Relaxed structures from a DFT study of C on Si's site at the perfect screw dislocation in Si (Fd-3m)

They can include metastable forms and reference structures, such as a clean host or a free molecule. Learned potentials proposed many of the starting structures, and made any amorphous part.

Carriers that the clean core traps (Si576, charge +2), relaxed in r2SCAN:
576
Lattice="20.3435 -18.8596 1.9249 19.8426 18.8596 -1.9245 0 0 15.3992" pbc="T T T"
Si 28.892 9.816 -0.957
Si 13.282 8.963 -0.692
Si 26.657 9.076 -0.736
Si 13.276 6.608 -0.626
Si 15.501 9.769 -0.555
Si 24.411 13.01 -0.58
Si 17.762 5.877 -0.464
Si 24.44 5.928 -0.535
Si 19.98 6.681 -0.453
Si 19.972 9.04 -0.498
Si 22.194 9.844 -0.541
Si 15.502 12.128 -0.523
Si 22.188 12.204 -0.489
Si 17.72 12.931 -0.449
Si 17.789 3.52 -0.32
Si 17.7 15.287 -0.314
Si 19.91 16.103 -0.296
Si 13.566 -0.451 0.049
Si 15.731 0.363 -0.027
Si 39.06 0.383 0.008
Si 19.851 18.456 -0.044
Si 5.594 0.442 0.078
Si 28.788 0.534 0.285
Si 24.649 -3.502 0.397
Si 13.501 -2.811 0.363
Si 5.485 2.786 0.359
Si 34.525 3.468 0.392
Si 26.869 -2.695 0.54
Si 32.307 2.646 0.514
Si 11.315 -3.7 0.645
Si 7.715 3.511 0.609
Si 11.306 -6.02 0.72
Si 7.708 5.885 0.705
Si 29.145 -6.67 0.839
Si 30.018 6.671 0.847
Si 30.022 9.03 0.921
Si 9.053 -6.684 1.042
Si 9.925 9.015 0.97
Si 9.923 6.652 1.051
Si 31.36 -5.904 1.185
Si 27.756 3.685 1.245
Si 27.765 6.005 1.17
Si 12.16 9.759 1.191
Si 25.546 9.851 1.236
Si 31.352 -3.529 1.28
Si 12.2 2.678 1.349
Si 14.407 5.843 1.343
Si 25.544 12.216 1.297
Si 6.762 -2.662 1.375
Si 16.628 6.643 1.437
Si 23.325 6.707 1.401
Si 16.624 9.001 1.385
Si 23.318 9.066 1.367
Si 18.844 9.803 1.427
Si 14.379 12.91 1.391
Si 4.544 -3.485 1.497
Si 33.583 -2.805 1.53
Si 25.571 2.795 1.527
Si 14.421 3.484 1.493
Si 21.105 5.905 1.478
Si 18.837 12.161 1.471
Si 21.055 12.966 1.458
Si 10.282 -0.549 1.603
Si 18.916 2.737 1.636
Si 21.127 3.546 1.615
Si 21.028 15.322 1.602
Si 33.474 -0.46 1.811
Si 25.505 0.435 1.841
Si 23.34 -0.38 1.917
Si 2.196 0.415 1.904
Si 12.401 0.354 1.884
Si 18.987 0.385 1.906
Si 35.698 0.356 1.91
Si 16.78 -0.43 1.955
Si 6.674 -0.338 2.026
Si 19.158 -16.123 2.185
Si 21.367 -15.307 2.203
Si 21.282 -3.537 2.21
Si 16.831 -2.785 2.19
Si 21.348 -12.95 2.338
Si 19.09 -6.698 2.343
Si 14.618 -3.587 2.292
Si 23.492 -2.723 2.258
Si 35.656 2.701 2.269
Si 4.36 3.575 2.286
Si 16.881 -12.222 2.378
Si 23.566 -12.147 2.412
Si 16.876 -9.861 2.43
Si 23.567 -9.788 2.445
Si 19.098 -9.058 2.388
Si 14.631 -5.944 2.425
Si 21.308 -5.894 2.354
Si 14.659 -13.027 2.469
Si 25.793 -6.626 2.516
Si 10.152 -2.772 2.512
Si 12.415 -9.091 2.626
Si 25.786 -8.981 2.582
Si 12.416 -6.742 2.632
Si 28.043 -3.494 2.583
Si 31.157 3.481 2.557
Si 28.029 -5.862 2.705
Si 8.81 2.869 2.656
Si 31.153 5.846 2.698
Si 28.808 0.561 2.807
Si 8.708 0.563 2.931
Si 28.894 9.83 2.9
Si 7.934 -5.865 3.033
Si 11.056 5.849 3.042
Si 32.508 -6.75 3.107
Si 28.909 2.867 3.085
Si 26.663 9.075 3.141
Si 7.944 -3.496 3.153
Si 30.25 -2.773 3.226
Si 11.057 3.483 3.184
Si 13.28 6.632 3.23
Si 26.665 6.717 3.155
Si 13.276 8.995 3.164
Si 24.441 5.933 3.324
Si 19.969 9.034 3.349
Si 15.501 9.778 3.296
Si 22.191 9.837 3.307
Si 15.496 12.136 3.328
Si 24.408 13 3.259
Si 34.711 -3.593 3.448
Si 17.755 5.869 3.383
Si 19.975 6.675 3.393
Si 22.187 12.196 3.358
Si 17.715 12.938 3.403
Si 36.923 -2.788 3.549
Si 3.393 -2.718 3.477
Si 15.562 2.698 3.473
Si 17.778 3.51 3.525
Si 24.459 3.577 3.452
Si 17.692 15.296 3.539
Si 22.248 2.769 3.56
Si 19.903 16.106 3.559
Si 26.775 -0.34 3.712
Si 3.241 -0.377 3.821
Si 36.874 -0.434 3.785
Si 15.603 0.355 3.832
Si 22.293 0.417 3.831
Si 39.079 0.382 3.833
Si 19.831 18.457 3.831
Si 13.377 -0.458 3.931
Si 20.104 -0.4 3.858
Si 5.405 0.437 3.896
Si 32.499 0.354 3.858
Si 22.494 -16.093 4.104
Si 18.029 -15.348 4.141
Si 17.953 -3.567 4.129
Si 20.164 -2.754 4.108
Si 30.381 -0.55 4.137
Si 24.641 -3.484 4.243
Si 13.488 -2.803 4.211
Si 5.471 2.796 4.212
Si 18.008 -12.989 4.283
Si 24.687 -12.93 4.339
Si 20.227 -12.182 4.272
Si 20.223 -9.821 4.314
Si 15.756 -6.725 4.337
Si 22.441 -6.656 4.302
Si 17.974 -5.925 4.263
Si 34.519 3.485 4.254
Si 13.54 -12.244 4.439
Si 15.758 -9.085 4.371
Si 22.444 -9.017 4.356
Si 24.663 -5.848 4.399
Si 26.86 -2.665 4.363
Si 32.298 2.678 4.393
Si 26.909 -12.148 4.51
Si 13.54 -9.889 4.505
Si 26.911 -9.793 4.522
Si 11.255 -3.525 4.459
Si 7.656 3.686 4.496
Si 11.266 -5.9 4.556
Si 7.668 6.005 4.571
Si 29.148 -6.686 4.693
Si 30.021 6.653 4.688
Si 29.139 -9.043 4.768
Si 9.928 9.025 4.822
Si 30.02 9.016 4.765
Si 9.049 -6.666 4.901
Si 9.92 6.667 4.897
Si 31.4 -6.023 5.019
Si 27.805 5.886 5.034
Si 31.412 -3.704 5.093
Si 27.816 3.511 5.13
Si 12.157 9.774 5.068
Si 25.532 9.873 5.084
Si 25.53 12.228 5.15
Si 6.771 -2.695 5.195
Si 12.21 2.648 5.226
Si 14.406 5.831 5.191
Si 16.624 8.998 5.233
Si 23.313 9.068 5.218
Si 4.55 -3.502 5.335
Si 14.429 3.467 5.347
Si 21.097 5.908 5.327
Si 16.628 6.638 5.287
Si 23.315 6.709 5.252
Si 18.846 9.803 5.275
Si 18.841 12.162 5.317
Si 14.38 12.911 5.25
Si 21.061 12.97 5.305
Si 33.596 -2.814 5.378
Si 25.584 2.787 5.379
Si 21.039 15.328 5.447
Si 8.687 0.533 5.451
Si 18.907 2.738 5.482
Si 21.118 3.551 5.461
Si 33.663 -0.455 5.692
Si 6.569 -0.371 5.73
Si 18.968 0.384 5.732
Si 25.693 0.442 5.659
Si 16.778 -0.433 5.758
Si 23.468 -0.371 5.758
Si 2.194 0.414 5.803
Si 35.827 0.358 5.768
Si 12.296 0.323 5.878
Si 19.165 -16.126 6.029
Si 21.375 -15.316 6.049
Si 16.823 -2.785 6.03
Si 14.613 -3.593 6.137
Si 21.293 -3.527 6.065
Si 23.508 -2.715 6.117
Si 35.675 2.699 6.111
Si 4.356 3.575 6.141
Si 21.354 -12.958 6.186
Si 16.883 -12.214 6.231
Si 19.1 -9.051 6.24
Si 19.095 -6.692 6.197
Si 21.315 -5.886 6.206
Si 14.662 -13.017 6.33
Si 23.572 -12.155 6.261
Si 16.879 -9.854 6.282
Si 23.567 -9.797 6.293
Si 14.63 -5.949 6.265
Si 12.408 -9.09 6.448
Si 25.792 -9.013 6.426
Si 12.407 -6.732 6.434
Si 25.788 -6.651 6.36
Si 28.012 -3.5 6.405
Si 8.818 2.755 6.363
Si 31.126 3.481 6.436
Si 28.012 -5.867 6.547
Si 10.162 -2.882 6.504
Si 31.136 5.851 6.556
Si 30.361 -0.58 6.658
Si 28.892 9.816 6.743
Si 10.262 -0.576 6.781
Si 7.917 -5.861 6.891
Si 30.258 -2.887 6.934
Si 11.039 5.844 6.885
Si 32.502 -6.731 7.004
Si 7.913 -3.495 7.032
Si 11.026 3.477 7.006
Si 26.655 6.727 6.957
Si 13.282 8.963 7.008
Si 26.656 9.077 6.964
Si 28.918 2.757 7.078
Si 13.275 6.608 7.074
Si 15.501 9.769 7.145
Si 24.411 13.01 7.119
Si 17.761 5.877 7.235
Si 24.44 5.929 7.165
Si 19.98 6.681 7.246
Si 19.972 9.04 7.201
Si 22.194 9.844 7.159
Si 15.502 12.128 7.177
Si 22.188 12.204 7.211
Si 34.708 -3.594 7.303
Si 3.413 -2.72 7.319
Si 15.578 2.706 7.331
Si 24.453 3.572 7.297
Si 17.72 12.931 7.251
Si 36.917 -2.786 7.41
Si 22.24 2.769 7.4
Si 17.789 3.52 7.38
Si 17.7 15.287 7.385
Si 19.91 16.103 7.404
Si 32.394 0.321 7.563
Si 22.29 0.414 7.635
Si 13.566 -0.451 7.748
Si 3.371 -0.376 7.678
Si 20.083 -0.4 7.684
Si 26.669 -0.37 7.705
Si 36.872 -0.436 7.684
Si 15.731 0.363 7.673
Si 39.06 0.383 7.708
Si 19.851 18.456 7.656
Si 5.594 0.442 7.777
Si 22.488 -16.091 7.964
Si 18.04 -15.342 7.986
Si 17.944 -3.562 7.975
Si 20.155 -2.753 7.953
Si 28.788 0.533 7.985
Si 18.014 -12.986 8.131
Si 20.231 -12.181 8.118
Si 17.966 -5.921 8.112
Si 24.649 -3.501 8.097
Si 13.501 -2.811 8.062
Si 5.485 2.786 8.059
Si 34.524 3.468 8.092
Si 24.689 -12.928 8.198
Si 20.225 -9.822 8.162
Si 15.752 -9.083 8.221
Si 22.445 -9.019 8.204
Si 15.746 -6.723 8.188
Si 22.441 -6.66 8.152
Si 24.662 -5.86 8.246
Si 26.869 -2.695 8.24
Si 32.306 2.646 8.214
Si 13.526 -12.231 8.292
Si 11.315 -3.7 8.344
Si 7.715 3.511 8.309
Si 26.903 -12.128 8.407
Si 13.524 -9.866 8.353
Si 26.908 -9.777 8.398
Si 11.306 -6.02 8.42
Si 7.708 5.885 8.405
Si 29.145 -6.67 8.538
Si 30.017 6.671 8.547
Si 29.143 -9.034 8.62
Si 30.022 9.03 8.621
Si 9.053 -6.684 8.742
Si 9.924 9.016 8.67
Si 9.923 6.652 8.751
Si 31.36 -5.904 8.884
Si 27.755 3.686 8.945
Si 27.765 6.006 8.869
Si 12.159 9.759 8.891
Si 25.546 9.851 8.936
Si 31.352 -3.53 8.98
Si 12.2 2.678 9.049
Si 14.406 5.843 9.043
Si 25.544 12.217 8.997
Si 6.762 -2.662 9.075
Si 16.628 6.643 9.137
Si 23.324 6.707 9.101
Si 16.623 9.001 9.085
Si 23.318 9.067 9.067
Si 18.844 9.804 9.126
Si 14.379 12.91 9.091
Si 4.544 -3.485 9.197
Si 33.583 -2.805 9.229
Si 25.57 2.796 9.227
Si 14.42 3.484 9.193
Si 21.104 5.905 9.177
Si 18.837 12.161 9.17
Si 21.055 12.966 9.158
Si 10.282 -0.548 9.303
Si 18.915 2.737 9.336
Si 21.127 3.546 9.314
Si 21.028 15.322 9.302
Si 33.474 -0.46 9.511
Si 25.504 0.436 9.541
Si 23.339 -0.379 9.617
Si 2.196 0.415 9.604
Si 12.401 0.354 9.583
Si 18.986 0.384 9.605
Si 35.697 0.356 9.61
Si 16.78 -0.43 9.655
Si 6.674 -0.337 9.725
Si 19.157 -16.123 9.884
Si 21.367 -15.307 9.903
Si 21.281 -3.537 9.91
Si 16.83 -2.785 9.889
Si 21.348 -12.95 10.038
Si 19.09 -6.699 10.043
Si 14.618 -3.587 9.992
Si 23.491 -2.722 9.958
Si 35.655 2.701 9.969
Si 4.359 3.575 9.985
Si 16.881 -12.222 10.078
Si 23.566 -12.147 10.112
Si 16.876 -9.861 10.13
Si 23.567 -9.788 10.144
Si 19.098 -9.058 10.087
Si 14.631 -5.944 10.125
Si 21.308 -5.894 10.054
Si 14.658 -13.027 10.169
Si 25.793 -6.625 10.215
Si 10.152 -2.771 10.211
Si 12.415 -9.091 10.325
Si 25.786 -8.981 10.281
Si 12.415 -6.741 10.332
Si 28.043 -3.494 10.283
Si 31.156 3.481 10.257
Si 28.029 -5.861 10.404
Si 8.81 2.869 10.355
Si 31.153 5.846 10.397
Si 28.807 0.561 10.507
Si 8.707 0.564 10.63
Si 28.894 9.83 10.599
Si 7.934 -5.865 10.733
Si 11.056 5.849 10.742
Si 32.508 -6.75 10.806
Si 28.908 2.867 10.784
Si 26.663 9.075 10.84
Si 7.943 -3.496 10.853
Si 30.25 -2.772 10.926
Si 11.057 3.483 10.884
Si 13.28 6.632 10.93
Si 26.664 6.717 10.854
Si 13.276 8.995 10.863
Si 24.441 5.934 11.023
Si 19.969 9.034 11.049
Si 15.501 9.778 10.996
Si 22.191 9.837 11.007
Si 15.496 12.136 11.027
Si 24.408 13 10.959
Si 34.711 -3.593 11.147
Si 17.755 5.869 11.083
Si 19.975 6.675 11.093
Si 22.186 12.196 11.057
Si 17.714 12.938 11.102
Si 36.922 -2.788 11.249
Si 3.393 -2.718 11.177
Si 15.561 2.698 11.172
Si 17.777 3.51 11.225
Si 24.458 3.577 11.152
Si 17.692 15.296 11.239
Si 22.247 2.77 11.259
Si 19.903 16.106 11.259
Si 26.773 -0.34 11.411
Si 3.241 -0.377 11.52
Si 36.874 -0.433 11.485
Si 15.602 0.355 11.532
Si 22.292 0.417 11.531
Si 39.08 0.382 11.533
Si 19.831 18.457 11.53
Si 13.377 -0.458 11.63
Si 20.103 -0.4 11.558
Si 5.405 0.438 11.596
Si 32.499 0.354 11.558
Si 22.494 -16.093 11.803
Si 18.029 -15.348 11.841
Si 17.953 -3.567 11.828
Si 20.164 -2.754 11.808
Si 30.381 -0.55 11.836
Si 24.64 -3.484 11.942
Si 13.487 -2.803 11.911
Si 5.471 2.796 11.911
Si 18.007 -12.989 11.983
Si 24.687 -12.93 12.038
Si 20.227 -12.182 11.972
Si 20.223 -9.822 12.014
Si 15.756 -6.725 12.037
Si 22.441 -6.656 12.002
Si 17.974 -5.925 11.962
Si 34.519 3.484 11.953
Si 13.54 -12.244 12.139
Si 15.758 -9.085 12.07
Si 22.444 -9.017 12.056
Si 24.663 -5.848 12.098
Si 26.859 -2.665 12.063
Si 32.298 2.678 12.093
Si 26.909 -12.147 12.209
Si 13.539 -9.889 12.205
Si 26.91 -9.793 12.221
Si 11.255 -3.525 12.158
Si 7.655 3.686 12.196
Si 11.265 -5.9 12.256
Si 7.668 6.005 12.27
Si 29.148 -6.685 12.392
Si 30.021 6.653 12.388
Si 29.139 -9.043 12.467
Si 9.928 9.025 12.521
Si 30.02 9.016 12.464
Si 9.049 -6.666 12.6
Si 9.919 6.667 12.597
Si 31.4 -6.023 12.718
Si 27.805 5.886 12.733
Si 31.412 -3.704 12.793
Si 27.815 3.511 12.83
Si 12.157 9.774 12.768
Si 25.532 9.873 12.783
Si 25.53 12.228 12.85
Si 6.771 -2.694 12.895
Si 12.21 2.648 12.926
Si 14.406 5.831 12.89
Si 16.624 8.998 12.933
Si 23.313 9.068 12.918
Si 4.55 -3.502 13.034
Si 14.429 3.467 13.047
Si 21.097 5.908 13.026
Si 16.628 6.638 12.987
Si 23.315 6.709 12.952
Si 18.846 9.803 12.975
Si 18.841 12.162 13.016
Si 14.38 12.911 12.95
Si 21.061 12.97 13.005
Si 33.596 -2.814 13.077
Si 25.583 2.787 13.078
Si 21.039 15.328 13.147
Si 8.687 0.533 13.151
Si 18.907 2.738 13.182
Si 21.118 3.551 13.161
Si 33.663 -0.455 13.392
Si 6.569 -0.371 13.43
Si 18.968 0.384 13.432
Si 25.693 0.442 13.358
Si 16.778 -0.433 13.458
Si 23.467 -0.371 13.457
Si 2.194 0.414 13.503
Si 35.827 0.358 13.468
Si 12.296 0.323 13.578
Si 19.165 -16.127 13.729
Si 21.375 -15.316 13.749
Si 16.823 -2.785 13.729
Si 14.613 -3.593 13.837
Si 21.293 -3.527 13.764
Si 23.508 -2.715 13.817
Si 35.675 2.699 13.811
Si 4.356 3.575 13.841
Si 21.354 -12.958 13.886
Si 16.883 -12.214 13.931
Si 19.1 -9.052 13.94
Si 19.095 -6.692 13.896
Si 21.315 -5.886 13.906
Si 14.662 -13.017 14.029
Si 23.572 -12.155 13.961
Si 16.879 -9.854 13.982
Si 23.567 -9.797 13.993
Si 14.63 -5.949 13.965
Si 12.408 -9.09 14.147
Si 25.792 -9.013 14.125
Si 12.407 -6.731 14.134
Si 25.788 -6.651 14.059
Si 28.011 -3.5 14.105
Si 8.819 2.755 14.063
Si 31.127 3.482 14.135
Si 28.012 -5.867 14.247
Si 10.162 -2.882 14.204
Si 31.136 5.851 14.255
Si 30.362 -0.58 14.357
Si 10.262 -0.576 14.481
Si 7.917 -5.861 14.591
Si 30.258 -2.886 14.633
Si 11.039 5.844 14.584
Si 32.502 -6.73 14.704
Si 7.913 -3.495 14.731
Si 11.026 3.476 14.706
Si 26.656 6.727 14.657
Si 28.918 2.757 14.776
Si 34.708 -3.594 15.003
Si 3.413 -2.72 15.019
Si 15.579 2.706 15.031
Si 24.454 3.571 14.997
Si 36.917 -2.786 15.109
Si 22.241 2.769 15.1
Si 32.395 0.321 15.263
Si 22.291 0.414 15.335
Si 3.371 -0.376 15.378
Si 20.084 -0.4 15.384
Si 26.67 -0.371 15.404
Si 36.872 -0.436 15.384
Si 22.489 -16.091 15.664
Si 18.04 -15.342 15.686
Si 17.944 -3.562 15.675
Si 20.155 -2.753 15.653
Si 18.014 -12.986 15.83
Si 20.232 -12.181 15.818
Si 17.966 -5.921 15.812
Si 24.689 -12.928 15.898
Si 20.225 -9.823 15.862
Si 15.753 -9.083 15.921
Si 22.445 -9.019 15.903
Si 15.747 -6.723 15.888
Si 22.441 -6.661 15.852
Si 24.662 -5.861 15.946
Si 13.526 -12.231 15.991
Si 26.904 -12.128 16.107
Si 13.524 -9.866 16.053
Si 26.908 -9.777 16.098
Si 29.143 -9.034 16.319
